Relaxed structures from a DFT study of Al in place of Hf at the head-to-tail 90° domain wall on (011) in polar orthorhombic (Pca21) HfO2

They can include metastable forms and reference structures, such as a clean host or a free molecule. Learned potentials proposed many of the starting structures, and made any amorphous part.

The defect with the wall at one place (AlHf87O176, charge -1), relaxed in r2SCAN+rVV10:
264
Lattice="7.1141 5.2312 0 0 10.4624 0 3.5564 -0.0795 39.3342" pbc="T T T"
O 1.426 3.358 0.305
O 1.426 8.59 0.305
O 4.843 3.712 0.772
O 1.599 6.037 0.825
O 4.843 8.944 0.772
O 1.599 11.268 0.825
Hf 6.663 7.944 0.868
Hf 6.663 13.175 0.868
Hf 3.144 2.45 0.97
O 5.018 6.349 1.009
Hf 3.144 7.681 0.97
O 5.018 11.58 1.009
O 6.768 9.675 2.131
O 6.768 14.906 2.131
O 2.937 4.039 2.512
O 2.937 9.27 2.512
Hf 4.819 5.021 2.629
O 7.149 7.084 2.621
Hf 4.819 10.252 2.63
O 7.149 12.316 2.621
Hf 1.316 5.378 2.784
O 3.179 6.635 2.783
Hf 1.316 10.609 2.784
O 3.179 11.867 2.783
O 4.947 8.514 3.868
O 4.947 13.745 3.868
O 1.136 3.781 4.347
O 1.136 9.012 4.347
Hf 2.992 2.75 4.427
O 5.425 5.893 4.359
Hf 2.992 7.981 4.427
O 5.425 11.125 4.359
O 1.408 1.181 4.631
O 1.408 6.412 4.631
Hf 6.642 7.646 4.573
Hf 6.642 12.878 4.573
O 3.171 4.497 5.627
O 3.171 9.729 5.627
O 3.668 7.117 6.128
O 6.447 9.209 6.13
O 3.668 12.348 6.128
O 6.447 14.44 6.13
Hf 1.194 5.019 6.215
Hf 1.194 10.25 6.215
Hf 4.861 5.359 6.341
Hf 4.861 10.591 6.342
O 6.725 6.584 6.415
O 6.725 11.815 6.415
O 1.386 3.261 7.4
O 1.387 8.492 7.4
O 4.657 3.791 7.907
O 1.896 5.875 7.91
O 4.655 9.023 7.908
O 1.897 11.106 7.909
Hf 6.516 7.974 8
Hf 6.517 13.203 8.001
Hf 3.078 2.402 8.125
Hf 3.078 7.632 8.124
O 4.936 6.41 8.196
O 4.937 11.641 8.197
O 6.718 4.499 9.173
O 6.717 9.73 9.174
O 2.872 3.958 9.687
O 7.229 7.11 9.686
O 2.868 9.19 9.689
O 7.228 12.34 9.689
Hf 4.729 5.012 9.778
Hf 4.729 10.244 9.78
Hf 1.296 5.348 9.908
Hf 1.295 10.583 9.904
O 3.152 6.571 9.978
O 3.153 11.803 9.978
O 4.935 3.249 10.946
O 4.933 8.478 10.943
O 1.088 3.785 11.462
O 5.445 5.867 11.465
O 1.081 9.017 11.469
O 5.442 11.096 11.468
Hf 2.948 2.73 11.566
Hf 2.944 7.964 11.559
Hf 6.626 7.627 11.684
Hf 6.621 12.848 11.687
O 1.369 1.172 11.758
O 1.366 6.403 11.761
O 3.151 4.494 12.72
O 3.149 9.721 12.729
O 3.668 1.871 13.249
O 6.409 3.947 13.248
O 3.656 7.102 13.241
O 6.415 9.182 13.234
Hf 8.277 10.234 13.349
Hf 8.273 15.464 13.335
Hf 4.837 5.345 13.464
O 6.699 6.558 13.533
Hf 4.841 10.571 13.481
O 6.697 11.793 13.541
O 1.374 3.232 14.487
O 1.364 8.483 14.522
O 1.883 0.626 15.019
O 4.612 3.785 15.032
O 1.879 5.858 15.03
O 4.638 9.003 15.019
Hf 6.496 7.95 15.114
Hf 6.476 13.191 15.116
Hf 3.058 7.618 15.245
Hf 3.057 2.381 15.261
O 4.909 6.396 15.307
O 4.909 11.628 15.329
O 6.705 9.735 16.235
O 6.688 4.478 16.297
O 2.8 3.952 16.827
O 7.193 7.101 16.789
O 2.912 9.189 16.823
O 7.196 12.337 16.791
Hf 4.691 5.015 16.903
Hf 4.769 10.211 16.938
Hf 8.397 5.341 17.006
O 3.13 1.343 17.111
O 3.126 6.572 17.094
Hf 8.356 10.567 17.052
O 4.876 3.287 18.099
O 5.049 8.485 18.168
O 5.444 5.93 18.514
Al 6.63 7.489 18.576
O 8.02 8.958 18.63
O 5.441 11.145 18.586
O 8.229 14.259 18.567
Hf 2.818 2.752 18.673
Hf 2.998 7.982 18.666
O 8.402 6.416 18.812
Hf 6.606 12.942 18.762
O 8.452 11.658 18.853
O 3.117 4.512 19.838
O 3.129 9.735 19.898
O 3.547 1.892 20.361
O 6.452 4.107 20.354
Hf 8.267 5.116 20.413
O 3.553 7.111 20.381
Hf 8.255 10.325 20.445
Hf 4.848 5.434 20.497
O 6.599 6.812 20.465
O 6.462 9.467 20.638
Hf 4.836 10.636 20.567
O 6.636 11.995 20.603
O 8.471 8.606 21.73
O 8.428 13.853 21.717
O 4.71 3.804 22.117
O 8.781 6.018 22.132
Hf 6.499 7.981 22.155
O 4.668 9.008 22.177
O 8.81 11.241 22.156
Hf 6.502 13.226 22.242
Hf 3.052 2.51 22.324
Hf 3.021 7.735 22.332
O 4.925 6.392 22.39
O 4.897 11.636 22.432
O 6.675 4.395 23.739
O 2.919 4.111 23.812
O 2.88 9.337 23.825
O 6.669 9.617 23.788
Hf 4.684 5.094 24.014
O 7.041 7.055 23.959
Hf 4.671 10.292 24.029
O 7.059 12.285 23.97
O 3.011 1.489 24.123
Hf 8.392 5.399 24.118
O 3.035 6.718 24.125
Hf 8.401 10.598 24.121
O 4.895 3.374 25.319
O 4.873 8.607 25.348
O 4.769 6.052 25.809
Hf 6.759 7.936 25.825
O 8.583 8.926 25.793
O 4.77 11.291 25.808
O 8.569 14.153 25.81
Hf 3.174 2.465 25.934
Hf 3.157 7.692 25.941
Hf 6.757 13.154 25.851
O 8.407 6.334 25.994
O 8.414 11.558 25.99
O 6.664 4.423 27.159
O 6.671 9.661 27.153
O 3.384 4.054 27.516
O 3.374 9.287 27.523
Hf 8.608 5.025 27.611
O 6.316 7.078 27.616
Hf 8.613 10.252 27.613
O 6.316 12.302 27.627
O 3.15 1.426 27.755
Hf 5.011 5.387 27.753
O 3.145 6.655 27.76
Hf 5.009 10.61 27.753
O 8.503 8.53 28.895
O 8.498 13.762 28.9
Hf 3.341 2.748 29.403
O 5.188 3.774 29.356
O 8.041 5.905 29.361
Hf 3.338 7.981 29.406
O 5.187 9.006 29.353
O 8.043 11.135 29.362
Hf 6.804 7.653 29.546
O 4.919 6.406 29.615
O 4.918 11.633 29.615
Hf 6.804 12.883 29.555
O 3.17 4.483 30.655
O 3.17 9.714 30.657
O 6.994 3.992 31.142
O 9.807 7.111 31.129
O 6.994 9.222 31.139
O 9.806 12.342 31.131
Hf 5.141 5.028 31.194
Hf 5.141 10.258 31.195
Hf 8.593 5.361 31.32
Hf 8.594 10.591 31.32
O 6.723 6.599 31.403
O 6.723 11.829 31.406
O 4.965 3.286 32.443
O 4.965 8.517 32.442
O 4.472 5.886 32.912
O 8.783 9.011 32.911
O 4.472 11.117 32.912
O 8.783 14.243 32.913
Hf 6.939 7.966 32.986
Hf 6.939 13.198 32.988
Hf 3.269 2.413 33.105
Hf 3.269 7.644 33.105
O 8.52 6.4 33.187
O 8.52 11.631 33.188
O 6.758 4.451 34.272
O 6.757 9.682 34.27
O 3.447 3.978 34.692
O 6.266 7.079 34.689
O 3.448 9.209 34.693
O 6.266 12.31 34.69
Hf 8.738 5.029 34.769
Hf 8.737 10.26 34.769
Hf 5.044 5.332 34.891
Hf 5.045 10.563 34.891
O 3.217 1.367 34.962
O 3.217 6.598 34.962
O 8.568 8.537 36.042
O 8.568 13.769 36.043
O 5.149 3.726 36.48
O 8.159 5.946 36.471
O 5.15 8.957 36.48
O 8.159 11.177 36.471
Hf 3.374 2.672 36.586
Hf 3.374 7.903 36.586
Hf 6.836 7.675 36.653
Hf 6.836 12.906 36.653
O 4.99 6.335 36.758
O 4.99 11.566 36.758
O 6.966 4.063 38.102
O 6.966 9.294 38.102
O 10.301 9.558 38.059
O 10.301 14.789 38.059
O 9.954 6.967 38.317
O 9.954 12.198 38.317
Hf 5.19 5.005 38.37
Hf 5.19 10.236 38.37
Hf 8.572 5.316 38.469
O 6.871 6.676 38.461
Hf 8.572 10.547 38.469
O 6.871 11.908 38.461
